Relaxed structures from a DFT study of these cases:
- tricarbonyl(1,3-cyclohexadiene)ruthenium adsorbed on a full inhibitor layer of butylphosphonic acid (bound by BuPO3H2 + OH* → PC4H10O3* + H2O; 0.7 per nm²) on methylated amorphous SiO2 (a model of SiOCH), with 2.8 Si-CH3 and 1.4 OH per nm²
- the reaction [C4H10O3P]* + Ru(chd)(CO)3 → [C4H10O3P]Ru(chd)(CO)2* + CO (Ru(chd)(CO)3 = tricarbonyl(1,3-cyclohexadiene)ruthenium) at a full inhibitor layer of butylphosphonic acid (bound by BuPO3H2 + OH* → PC4H10O3* + H2O; 0.7 per nm²) on methylated amorphous SiO2 (a model of SiOCH), with 2.8 Si-CH3 and 1.4 OH per nm²
- the reaction O-H* + Ru(chd)(CO)3 → O-Ru(CO)3(chd·H)* (Ru(chd)(CO)3 = tricarbonyl(1,3-cyclohexadiene)ruthenium) at a full inhibitor layer of butylphosphonic acid (bound by BuPO3H2 + OH* → PC4H10O3* + H2O; 0.7 per nm²) on methylated amorphous SiO2 (a model of SiOCH), with 2.8 Si-CH3 and 1.4 OH per nm²

They can include metastable forms and reference structures, such as a clean host or a free molecule. Learned potentials proposed many of the starting structures, and made any amorphous part.

A slab (C17H37O61PRuSi29), relaxed in r2SCAN+rVV10 with the first 34 atoms held:
146
Lattice="12.0481 0 0 -0.1842 12.0409 0 0 0 27.5" pbc="T T F"
H 6.495 8.504 6
H 1.397 2.37 6.221
H 5.891 4.253 6.189
H 11.44 11.547 6.235
O 0.269 11.591 6.618
O 0.771 2.226 6.933
O 8.161 3.645 7.092
H 10.633 4.226 7.212
Si 6.606 3.958 7.436
Si 6.571 8.685 7.449
Si 0.771 0.764 7.654
O 7.192 10.182 7.743
H 2.94 4.14 7.884
Si 9.444 3.98 8.027
O 5.941 2.668 8.148
O 7.549 7.546 8.092
O 5.076 8.57 8.086
O 2.237 0.405 8.21
O 6.488 5.182 8.481
O 9.145 0.083 8.704
O 11.695 0.874 8.784
O 9.067 5.368 8.81
O 3.884 10.753 8.875
O 9.703 2.679 8.951
Si 7.654 6.183 8.968
Si 7.948 10.878 9
Si 3.326 0.06 9.347
Si 10.2 1.178 9.301
Si 4.285 9.267 9.312
O 8.806 9.659 9.647
O 2.968 8.441 9.835
O 6.863 11.426 10.101
O 5.329 9.28 10.562
O 2.308 11.819 10.685
Si 3.015 4.298 9.328
O 3.02 5.891 9.466
O 4.473 1.162 9.662
Si 5.364 2.514 9.667
O 4.38 3.742 9.992
O 1.798 3.59 10.137
O 7.315 6.454 10.524
Si 2.849 7.023 10.576
O 6.535 2.63 10.803
O 10.325 1.09 10.904
Si 9.198 9.479 11.216
O 1.396 6.788 11.261
O 11.723 3.264 11.537
O 10.675 10.027 11.49
O 4.127 7.034 11.588
Si 1.296 3.312 11.653
O 9.014 7.966 11.727
Si 7.091 11.472 11.714
Si 10.462 2.34 11.92
O 9.035 3.162 11.872
Si 4.964 8.403 11.917
Si 7.571 2.415 12.031
Si 7.667 7.091 11.963
Si 1.997 0.289 12.133
O 7.939 0.853 12.052
O 8.17 10.352 12.097
O 1.955 1.926 12.211
O 0.307 11.828 12.342
O 6.406 7.974 12.513
O 1.687 4.575 12.621
Si 1.149 6.121 12.725
O 5.864 11.293 12.748
O 3.974 9.291 12.822
Si 11.429 10.599 12.799
O 7.976 5.978 13.071
O 11.689 6.104 13.326
O 0.253 9.345 13.305
O 2.724 11.622 13.268
O 10.753 1.826 13.417
O 7.048 2.765 13.527
H 9.217 3.894 13.682
O 1.911 7.165 13.715
Si 3.35 10.277 13.944
O 10.368 11.247 13.868
Si 1.131 8.474 14.352
Si 5.946 11.266 14.414
Si 10.261 0.696 14.455
O 9.186 4.25 14.581
Si 8.529 5.749 14.587
H 4.304 2.907 14.724
H 3.035 4.126 14.669
H 8.247 10.343 14.688
O 8.726 1 14.796
H 6.981 9.123 14.786
O 6.182 0.751 14.938
Si 7.344 1.879 14.902
Si 11.326 6.444 14.914
O 2.308 9.442 14.855
O 4.515 10.726 14.946
O 9.743 6.782 14.953
O 4.54 7.462 15.101
C 7.247 10.146 15.065
H 1.345 2.377 15.336
C 3.755 3.635 15.327
O 0.086 7.802 15.39
H 2.556 1.116 15.512
H 6.311 5.5 15.63
H 11.406 4.116 15.704
H 4.458 4.397 15.667
O 11.1 0.923 15.838
H 0.905 4.952 15.946
C 7.242 6.013 15.862
H 7.04 7.083 15.925
C 2.042 1.92 16.048
C 11.866 5.058 16.003
O 0.393 10.924 16.108
C 4.382 7.572 16.231
H 7.259 10.209 16.156
C 7.27 2.759 16.506
C 3.06 2.962 16.5
H 6.379 3.378 16.604
P 0.064 0.106 16.742
H 8.152 3.364 16.695
H 7.592 5.687 16.843
H 11.609 5.257 17.047
H 2.555 3.717 17.115
C 1.259 1.341 17.228
H 3.799 2.486 17.154
H 7.211 1.982 17.273
H 1.528 6.883 17.252
H 1.934 9.346 17.354
H 0.723 2.13 17.765
H 1.933 0.861 17.945
Ru 4.173 7.659 18.131
O 11.112 11.868 18.087
C 1.985 7.274 18.154
C 2.222 8.688 18.166
H 10.881 10.934 18.151
C 5.869 8.508 18.367
C 4.691 5.866 18.497
O 6.885 9.011 18.546
O 4.964 4.779 18.747
H 1.718 5.491 19.306
C 3.002 9.144 19.254
H 3.343 10.171 19.308
C 1.595 6.569 19.435
H 0.527 6.736 19.623
C 3.427 8.126 20.172
C 2.434 7.073 20.62
H 4.152 8.427 20.921
H 2.974 6.248 21.09
H 1.787 7.498 21.396

A slab (C17H37O61PRuSi29), relaxed in r2SCAN+rVV10 with the first 34 atoms held:
146
Lattice="12.0481 0 0 -0.1842 12.0409 0 0 0 27.5" pbc="T T F"
H 6.495 8.504 6
H 1.397 2.37 6.221
H 5.891 4.253 6.189
H 11.44 11.547 6.235
O 0.269 11.591 6.618
O 0.771 2.226 6.933
O 8.161 3.645 7.092
H 10.633 4.226 7.212
Si 6.606 3.958 7.436
Si 6.571 8.685 7.449
Si 0.771 0.764 7.654
O 7.192 10.182 7.743
H 2.94 4.14 7.884
Si 9.444 3.98 8.027
O 5.941 2.668 8.148
O 7.549 7.546 8.092
O 5.076 8.57 8.086
O 2.237 0.405 8.21
O 6.488 5.182 8.481
O 9.145 0.083 8.704
O 11.695 0.874 8.784
O 9.067 5.368 8.81
O 3.884 10.753 8.875
O 9.703 2.679 8.951
Si 7.654 6.183 8.968
Si 7.948 10.878 9
Si 3.326 0.06 9.347
Si 10.2 1.178 9.301
Si 4.285 9.267 9.312
O 8.806 9.659 9.647
O 2.968 8.441 9.835
O 6.863 11.426 10.101
O 5.329 9.28 10.562
O 2.308 11.819 10.685
Si 3.008 4.296 9.334
O 2.993 5.891 9.478
O 4.474 1.165 9.662
Si 5.364 2.518 9.668
O 4.38 3.748 9.989
O 1.801 3.591 10.162
O 7.306 6.467 10.513
Si 2.847 7.026 10.588
O 6.54 2.644 10.801
O 10.316 1.08 10.906
Si 9.21 9.487 11.213
O 1.409 6.798 11.31
O 10.69 10.023 11.483
O 11.731 3.234 11.561
O 4.139 7.031 11.582
Si 1.303 3.298 11.678
O 9.025 7.972 11.718
Si 7.092 11.47 11.715
Si 10.468 2.313 11.941
O 9.048 3.15 11.89
Si 7.683 7.092 11.946
Si 4.98 8.397 11.917
Si 7.573 2.423 12.032
Si 2.01 0.286 12.138
O 7.923 0.858 12.053
O 8.18 10.359 12.095
O 1.985 1.924 12.233
O 0.306 11.848 12.3
O 6.42 7.961 12.518
O 1.66 4.566 12.657
Si 1.134 6.112 12.761
Si 11.464 10.608 12.78
O 5.869 11.278 12.753
O 4.013 9.24 12.884
O 8.01 5.95 13.014
O 0.334 9.356 13.233
O 2.773 11.587 13.215
O 10.757 1.792 13.439
O 11.668 6.145 13.358
O 7.049 2.782 13.527
H 9.248 3.898 13.714
O 1.906 7.125 13.781
O 10.367 11.21 13.851
Si 3.36 10.272 13.958
Si 1.152 8.484 14.327
Si 5.945 11.277 14.418
Si 10.239 0.654 14.459
O 9.212 4.286 14.599
Si 8.501 5.759 14.555
H 8.249 10.364 14.72
O 8.703 0.982 14.766
H 6.998 9.137 14.776
O 6.166 0.766 14.927
Si 7.338 1.882 14.894
Si 11.269 6.539 14.927
O 9.675 6.836 14.948
O 2.338 9.409 14.874
H 2.797 3.689 15.046
O 4.519 10.733 14.962
H 4.405 2.976 15.069
C 7.245 10.157 15.08
O 0.838 11.573 15.218
H 6.22 5.418 15.381
O 0.008 7.943 15.354
H 2.743 1.19 15.455
C 3.526 3.181 15.684
C 7.091 5.993 15.702
H 6.818 7.05 15.711
O 10.996 0.793 15.91
H 11.38 4.273 15.851
H 0.862 5.15 16.07
C 11.821 5.237 16.099
H 4.926 8.256 16.07
H 3.605 6.092 16.215
H 7.244 10.198 16.173
C 2.945 1.897 16.261
H 0.95 2.689 16.399
P 0.014 11.962 16.373
C 7.283 2.767 16.496
H 3.82 3.87 16.481
H 6.387 3.379 16.598
H 8.161 3.381 16.672
H 7.336 5.714 16.726
H 11.46 9.908 16.666
C 4.172 8.104 16.832
H 3.682 1.416 16.915
C 3.434 6.902 16.912
C 1.663 2.167 17.044
H 11.541 5.498 17.123
O 11.44 10.735 17.173
H 7.235 1.998 17.271
H 2.036 9.934 17.53
C 0.992 0.913 17.625
H 0.809 8.006 17.826
H 1.881 2.852 17.871
C 3.927 9.039 17.887
H 4.587 9.9 17.923
C 2.564 6.802 18.049
H 1.725 0.27 18.121
H 2.116 5.827 18.225
C 2.495 9.301 18.299
H 0.232 1.171 18.367
C 1.712 7.989 18.449
Ru 4.658 7.111 18.726
C 6.496 7.635 18.738
O 7.589 7.984 18.719
C 5.047 5.25 18.926
O 5.242 4.124 19.034
H 2.476 9.871 19.231
H 1.373 7.857 19.478
C 4.202 7.53 20.532
O 3.863 7.822 21.586

A slab (C17H37O61PRuSi29), relaxed in r2SCAN+rVV10 with the first 34 atoms held:
146
Lattice="12.0481 0 0 -0.1842 12.0409 0 0 0 27.5" pbc="T T F"
H 6.495 8.504 6
H 1.397 2.37 6.221
H 5.891 4.253 6.189
H 11.44 11.547 6.235
O 0.269 11.591 6.618
O 0.771 2.226 6.933
O 8.161 3.645 7.092
H 10.633 4.226 7.212
Si 6.606 3.958 7.436
Si 6.571 8.685 7.449
Si 0.771 0.764 7.654
O 7.192 10.182 7.743
H 2.94 4.14 7.884
Si 9.444 3.98 8.027
O 5.941 2.668 8.148
O 7.549 7.546 8.092
O 5.076 8.57 8.086
O 2.237 0.405 8.21
O 6.488 5.182 8.481
O 9.145 0.083 8.704
O 11.695 0.874 8.784
O 9.067 5.368 8.81
O 3.884 10.753 8.875
O 9.703 2.679 8.951
Si 7.654 6.183 8.968
Si 7.948 10.878 9
Si 3.326 0.06 9.347
Si 10.2 1.178 9.301
Si 4.285 9.267 9.312
O 8.806 9.659 9.647
O 2.968 8.441 9.835
O 6.863 11.426 10.101
O 5.329 9.28 10.562
O 2.308 11.819 10.685
Si 3.011 4.297 9.33
O 3.001 5.89 9.472
O 4.471 1.165 9.662
Si 5.362 2.516 9.666
O 4.38 3.747 9.989
O 1.799 3.583 10.142
O 7.312 6.46 10.517
Si 2.845 7.025 10.581
O 6.533 2.632 10.802
O 10.326 1.091 10.905
Si 9.205 9.486 11.215
O 1.399 6.8 11.285
O 11.724 3.263 11.54
O 10.681 10.034 11.495
O 4.135 7.028 11.58
Si 1.296 3.31 11.659
O 9.026 7.97 11.717
Si 7.092 11.473 11.715
Si 10.461 2.341 11.922
O 9.034 3.162 11.872
Si 4.98 8.391 11.913
Si 7.569 2.418 12.03
Si 7.687 7.087 11.952
Si 2.003 0.284 12.136
O 7.938 0.855 12.05
O 8.168 10.35 12.096
O 1.957 1.922 12.215
O 0.318 11.82 12.368
O 6.417 7.953 12.516
O 1.682 4.577 12.625
Si 1.146 6.125 12.746
Si 11.428 10.595 12.816
O 5.866 11.295 12.752
O 4.012 9.251 12.866
O 8.023 5.96 13.032
O 2.751 11.605 13.249
O 11.686 6.105 13.349
O 0.241 9.332 13.323
O 10.752 1.832 13.421
O 7.039 2.769 13.523
H 9.212 3.881 13.714
O 1.913 7.162 13.742
O 10.348 11.256 13.858
Si 3.362 10.267 13.95
H 4.197 2.603 14.425
Si 1.124 8.474 14.381
Si 5.95 11.276 14.418
Si 10.25 0.701 14.455
H 3.086 3.966 14.534
O 9.159 4.246 14.607
Si 8.512 5.75 14.574
H 7.018 9.138 14.735
H 8.259 10.38 14.739
O 8.716 1.013 14.79
O 6.178 0.76 14.942
Si 7.336 1.893 14.904
Si 11.316 6.44 14.94
O 2.312 9.444 14.857
O 9.726 6.767 14.978
O 4.522 10.727 14.954
C 3.809 3.372 15.097
C 7.249 10.152 15.07
H 2.444 0.986 15.338
H 1.318 2.334 15.308
H 4.642 4.026 15.363
H 6.211 5.539 15.401
O 0.075 7.798 15.411
H 11.412 4.11 15.73
C 7.119 6.046 15.728
O 11.078 0.919 15.847
H 6.916 7.118 15.762
C 2.036 1.801 15.943
H 0.898 4.97 15.991
C 11.857 5.058 16.031
H 4.687 8.087 16.033
O 0.304 10.874 15.995
H 7.221 10.165 16.163
C 3.17 2.746 16.327
H 3.45 5.884 16.298
C 7.265 2.779 16.505
H 6.394 3.427 16.59
P 0.049 0.048 16.695
H 8.162 3.359 16.704
H 7.349 5.73 16.745
C 3.959 7.94 16.822
H 3.921 2.195 16.904
H 2.783 3.527 16.995
C 3.267 6.715 16.969
H 11.583 5.258 17.07
C 1.31 1.223 17.158
H 7.169 2.012 17.278
H 1.778 9.733 17.575
H 2.007 0.692 17.814
H 0.839 2.013 17.752
H 4.347 9.783 17.838
H 0.647 7.769 17.928
C 3.716 8.9 17.855
C 2.44 6.623 18.136
H 10.887 10.872 18.126
O 11.143 11.8 18.06
C 2.296 9.126 18.327
H 2.034 5.64 18.36
C 1.562 7.792 18.531
Ru 4.547 7.027 18.729
C 6.35 7.653 18.695
O 7.417 8.077 18.66
C 5.029 5.189 18.951
O 5.287 4.078 19.075
H 2.31 9.704 19.254
H 1.258 7.673 19.573
C 4.111 7.465 20.535
O 3.777 7.764 21.589

A slab (C17H37O61PRuSi29), relaxed in r2SCAN+rVV10 with the first 34 atoms held:
146
Lattice="12.0481 0 0 -0.1842 12.0409 0 0 0 27.5" pbc="T T F"
H 6.495 8.504 6
H 1.397 2.37 6.221
H 5.891 4.253 6.189
H 11.44 11.547 6.235
O 0.269 11.591 6.618
O 0.771 2.226 6.933
O 8.161 3.645 7.092
H 10.633 4.226 7.212
Si 6.606 3.958 7.436
Si 6.571 8.685 7.449
Si 0.771 0.764 7.654
O 7.192 10.182 7.743
H 2.94 4.14 7.884
Si 9.444 3.98 8.027
O 5.941 2.668 8.148
O 7.549 7.546 8.092
O 5.076 8.57 8.086
O 2.237 0.405 8.21
O 6.488 5.182 8.481
O 9.145 0.083 8.704
O 11.695 0.874 8.784
O 9.067 5.368 8.81
O 3.884 10.753 8.875
O 9.703 2.679 8.951
Si 7.654 6.183 8.968
Si 7.948 10.878 9
Si 3.326 0.06 9.347
Si 10.2 1.178 9.301
Si 4.285 9.267 9.312
O 8.806 9.659 9.647
O 2.968 8.441 9.835
O 6.863 11.426 10.101
O 5.329 9.28 10.562
O 2.308 11.819 10.685
Si 3.004 4.298 9.332
O 2.978 5.891 9.48
O 4.471 1.167 9.662
Si 5.359 2.521 9.666
O 4.379 3.753 9.986
O 1.801 3.58 10.153
O 7.306 6.479 10.508
Si 2.84 7.027 10.59
O 6.531 2.643 10.802
O 10.307 1.078 10.906
Si 9.218 9.495 11.212
O 1.4 6.807 11.311
O 11.726 3.231 11.535
O 10.688 10.056 11.495
O 4.142 7.024 11.574
Si 1.297 3.297 11.668
O 9.034 7.98 11.718
Si 7.087 11.467 11.712
Si 10.455 2.327 11.924
O 9.032 3.153 11.877
Si 7.692 7.097 11.941
Si 4.984 8.386 11.913
Si 7.562 2.423 12.033
O 7.906 0.856 12.062
O 8.184 10.365 12.087
Si 2.04 0.287 12.153
O 1.994 1.93 12.233
O 0.338 11.852 12.337
O 6.427 7.963 12.516
O 1.636 4.573 12.641
Si 1.115 6.122 12.764
Si 11.463 10.628 12.798
O 5.865 11.253 12.753
O 4.006 9.227 12.874
O 8.024 5.937 12.986
O 2.822 11.595 13.234
O 0.308 9.368 13.26
O 10.742 1.827 13.427
O 11.65 6.145 13.365
O 7.033 2.773 13.529
H 9.255 3.897 13.749
O 1.889 7.141 13.774
O 10.39 11.253 13.88
Si 3.377 10.25 13.962
H 3.04 3.556 14.339
Si 1.13 8.485 14.343
Si 5.987 11.243 14.413
Si 10.241 0.7 14.464
Si 8.465 5.764 14.546
H 8.295 10.37 14.458
O 9.176 4.289 14.629
O 8.697 0.997 14.774
H 4.675 3.086 14.762
O 6.154 0.735 14.926
Si 7.315 1.872 14.894
Si 11.232 6.549 14.931
O 9.633 6.848 14.94
O 2.314 9.434 14.867
H 7.117 9.166 14.959
C 7.383 10.222 15.028
O 4.582 10.625 14.985
C 3.704 3.351 15.18
H 6.212 5.262 15.282
O 0.888 11.726 15.332
O -0.008 7.932 15.36
H 3.112 1.296 15.496
H 6.577 6.972 15.476
C 6.982 5.966 15.603
H 1.114 2.829 15.686
H 3.812 4.282 15.745
H 11.398 4.271 15.839
O 10.995 0.928 15.9
C 3.141 2.238 16.053
C 11.756 5.259 16.123
H 7.585 10.456 16.075
H 0.798 5.253 16.178
P 0.284 0.256 16.438
C 1.746 2.596 16.55
C 7.228 2.749 16.502
H 6.303 3.316 16.606
H 8.075 3.407 16.673
H 7.179 5.821 16.665
H 3.796 2.078 16.917
O 3.2 6.897 16.934
C 3.842 7.854 17.011
H 2.34 10.891 17.018
H 1.807 3.518 17.133
H 11.379 5.486 17.122
H 11.502 10.365 17.195
H 7.229 1.972 17.272
C 1.065 1.526 17.416
Ru 4.799 9.42 17.439
H 4.551 0.201 17.477
O 11.66 11.256 17.534
C 6.485 8.641 17.632
O 7.502 8.18 17.933
C 2.953 10.612 17.866
H 1.787 1.033 18.074
H 0.288 1.961 18.051
O 10.647 8.527 18.144
C 4.11 11.398 18.108
H 1.617 9.127 18.621
C 10.449 7.544 18.658
C 2.254 9.92 19.019
C 5.058 10.877 19.018
H 5.998 11.371 19.227
C 4.688 9.569 19.535
H 1.58 10.628 19.517
C 3.272 9.347 20.019
H 5.449 9.049 20.111
H 3.11 8.275 20.161
H 3.156 9.809 21.007

A slab (C16H37O60PRuSi29), relaxed in r2SCAN+rVV10 with the first 34 atoms held:
144
Lattice="12.0481 0 0 -0.1842 12.0409 0 0 0 27.5" pbc="T T F"
H 6.495 8.504 6
H 1.397 2.37 6.221
H 5.891 4.253 6.189
H 11.44 11.547 6.235
O 0.269 11.591 6.618
O 0.771 2.226 6.933
O 8.161 3.645 7.092
H 10.633 4.226 7.212
Si 6.606 3.958 7.436
Si 6.571 8.685 7.449
Si 0.771 0.764 7.654
O 7.192 10.182 7.743
H 2.94 4.14 7.884
Si 9.444 3.98 8.027
O 5.941 2.668 8.148
O 7.549 7.546 8.092
O 5.076 8.57 8.086
O 2.237 0.405 8.21
O 6.488 5.182 8.481
O 9.145 0.083 8.704
O 11.695 0.874 8.784
O 9.067 5.368 8.81
O 3.884 10.753 8.875
O 9.703 2.679 8.951
Si 7.654 6.183 8.968
Si 7.948 10.878 9
Si 3.326 0.06 9.347
Si 10.2 1.178 9.301
Si 4.285 9.267 9.312
O 8.806 9.659 9.647
O 2.968 8.441 9.835
O 6.863 11.426 10.101
O 5.329 9.28 10.562
O 2.308 11.819 10.685
Si 3.001 4.298 9.334
O 2.971 5.891 9.483
O 4.472 1.168 9.662
Si 5.359 2.522 9.666
O 4.377 3.754 9.985
O 1.799 3.582 10.161
O 7.308 6.479 10.509
Si 2.84 7.028 10.593
O 6.534 2.649 10.8
O 10.309 1.078 10.907
Si 9.222 9.494 11.209
O 1.405 6.809 11.326
O 10.698 10.046 11.478
O 11.731 3.224 11.556
O 4.145 7.023 11.572
Si 1.302 3.297 11.678
O 9.036 7.981 11.718
Si 7.09 11.468 11.711
Si 10.459 2.317 11.936
O 9.038 3.15 11.886
Si 7.694 7.097 11.941
Si 4.986 8.386 11.913
Si 7.563 2.427 12.032
O 7.904 0.86 12.059
O 8.194 10.371 12.086
Si 2.042 0.288 12.153
O 2.002 1.929 12.237
O 0.338 11.853 12.325
O 6.43 7.964 12.516
O 1.643 4.572 12.652
Si 1.123 6.12 12.778
Si 11.471 10.622 12.779
O 5.871 11.249 12.752
O 4.006 9.222 12.876
O 8.029 5.939 12.987
O 0.328 9.367 13.238
O 2.829 11.594 13.226
O 10.741 1.804 13.437
O 11.66 6.148 13.387
O 7.031 2.778 13.528
H 9.264 3.901 13.75
O 1.896 7.14 13.79
O 10.387 11.228 13.86
Si 3.382 10.253 13.96
Si 1.139 8.492 14.336
Si 5.987 11.247 14.411
Si 10.227 0.668 14.458
Si 8.473 5.767 14.547
H 8.289 10.35 14.46
H 2.856 3.545 14.577
O 9.191 4.295 14.629
O 8.684 0.982 14.759
O 6.143 0.741 14.919
Si 7.311 1.87 14.887
Si 11.236 6.569 14.947
O 9.636 6.856 14.941
O 2.316 9.443 14.87
H 4.508 3.133 14.997
H 7.096 9.17 14.98
C 7.377 10.223 15.035
O 4.584 10.629 14.982
H 6.218 5.26 15.275
O 0.905 11.769 15.262
C 3.526 3.36 15.417
O -0.013 7.969 15.358
H 6.581 6.968 15.48
C 6.988 5.961 15.603
H 3.024 1.282 15.701
O 10.961 0.839 15.913
H 0.965 2.757 15.929
H 3.603 4.289 15.99
H 11.34 4.332 15.961
H 7.585 10.466 16.078
H 0.809 5.243 16.17
C 11.767 5.311 16.17
C 3.011 2.213 16.276
P 0.251 0.131 16.403
C 7.239 2.743 16.497
H 6.315 3.31 16.614
H 8.087 3.402 16.661
H 7.182 5.81 16.664
C 1.597 2.484 16.78
O 3.232 6.889 16.938
H 11.605 10.122 16.854
C 3.891 7.834 17.022
H 2.402 10.869 17.003
H 3.671 2.067 17.138
H 11.46 5.621 17.172
H 7.248 1.965 17.266
O 11.629 10.968 17.323
H 1.609 3.36 17.435
H 4.61 0.173 17.484
C 0.955 1.311 17.541
Ru 4.853 9.393 17.461
C 6.544 8.615 17.659
O 7.566 8.158 17.944
C 3.004 10.588 17.859
C 4.159 11.371 18.115
H 1.69 0.791 18.159
H 0.149 1.649 18.197
H 1.651 9.109 18.602
C 2.288 9.899 19.004
C 5.093 10.852 19.039
H 6.032 11.345 19.257
H 1.613 10.608 19.498
C 4.716 9.546 19.554
C 3.293 9.32 20.016
H 3.132 8.248 20.146
H 5.469 9.027 20.141
H 3.162 9.775 21.006

A slab (C8H29O58PSi29), relaxed in r2SCAN+rVV10 with the first 34 atoms held:
125
Lattice="12.0481 0 0 -0.1842 12.0409 0 0 0 25" pbc="T T F"
H 6.495 8.504 6
H 1.397 2.37 6.221
H 5.891 4.253 6.189
H 11.44 11.547 6.236
O 0.269 11.591 6.618
O 0.771 2.226 6.933
O 8.161 3.645 7.092
H 10.633 4.226 7.212
Si 6.606 3.958 7.436
Si 6.571 8.685 7.449
Si 0.771 0.764 7.654
O 7.192 10.182 7.744
H 2.94 4.14 7.884
Si 9.444 3.98 8.027
O 5.941 2.668 8.148
O 7.549 7.546 8.092
O 5.076 8.57 8.086
O 2.237 0.405 8.21
O 6.488 5.182 8.481
O 9.145 0.083 8.704
O 11.695 0.874 8.784
O 9.067 5.368 8.81
O 3.884 10.753 8.875
O 9.703 2.679 8.951
Si 7.654 6.183 8.968
Si 7.948 10.878 9.001
Si 3.326 0.06 9.347
Si 10.2 1.178 9.301
Si 4.285 9.267 9.312
O 8.806 9.659 9.647
O 2.968 8.441 9.835
O 6.863 11.426 10.101
O 5.329 9.28 10.562
O 2.308 11.819 10.685
Si 3.028 4.287 9.321
O 3.05 5.884 9.447
O 4.472 1.16 9.661
Si 5.365 2.51 9.66
O 4.388 3.74 9.994
O 1.816 3.556 10.113
O 7.323 6.37 10.548
Si 2.864 7.013 10.553
O 6.545 2.627 10.769
O 10.355 1.104 10.903
O 1.4 6.759 11.21
Si 9.188 9.476 11.208
O 11.759 3.282 11.537
O 10.667 9.991 11.531
Si 1.329 3.289 11.636
O 4.126 7.04 11.583
O 9.012 7.944 11.622
O 9.055 3.206 11.708
Si 7.098 11.498 11.73
Si 10.459 2.396 11.885
Si 4.987 8.392 11.923
O 7.949 0.885 12.04
Si 7.624 2.466 11.963
Si 7.702 7.051 11.961
Si 1.965 0.262 12.123
O 8.163 10.353 12.095
O 1.951 1.895 12.213
O 0.275 11.804 12.333
O 6.428 7.936 12.494
O 1.791 4.552 12.576
Si 1.195 6.074 12.666
Si 11.384 10.607 12.837
O 5.906 11.328 12.821
O 4.046 9.246 12.92
O 8.13 6.092 13.189
O 2.649 11.537 13.249
O 11.747 5.979 13.285
O 10.682 1.9 13.4
O 7.141 2.883 13.447
O 0.17 9.365 13.459
O 1.924 7.168 13.636
H 10.112 8.386 13.93
O 10.337 11.31 13.878
H 8.498 9.066 14.05
Si 3.319 10.245 13.971
Si 10.216 0.767 14.442
Si 1.094 8.382 14.369
C 9.203 8.398 14.53
Si 5.86 11.439 14.487
Si 8.641 6.657 14.648
O 8.678 1.057 14.81
Si 7.336 2.016 14.83
O 6.094 0.97 14.892
Si 11.549 6.063 14.934
O 2.259 9.394 14.886
O 4.412 10.864 14.96
O 9.964 5.856 15.2
O 0.093 7.566 15.368
H 6.835 9.394 15.389
H 8.091 10.654 15.358
H 0.082 3.757 15.483
H 9.466 8.81 15.508
C 7.034 10.461 15.496
H 1.499 4.81 15.635
O 7.388 6.381 15.656
O 11.151 1.022 15.762
C 0.424 4.741 15.813
H 1.152 11.356 16.121
C 7.378 3.124 16.284
H 8.286 3.731 16.276
H 6.526 3.803 16.281
H 6.785 10.732 16.528
H 7.526 6.58 16.584
H 1.592 0.851 16.942
H 0.256 4.81 16.89
C 0.932 11.911 17.039
P 11.399 0.138 17.059
H 3.879 0.541 17.153
H 7.36 2.535 17.203
O 10.339 11.002 17.151
H 3.11 10.17 17.319
C 4.019 0.001 18.091
H 4.886 11.751 18.133
C 2.933 10.817 18.182
O 11.201 1.184 18.255
C 1.443 11.15 18.263
H 0.868 10.225 18.369
H 10.392 0.992 18.741
H 3.831 0.693 18.916
H 3.198 10.235 19.069
H 1.248 11.747 19.16
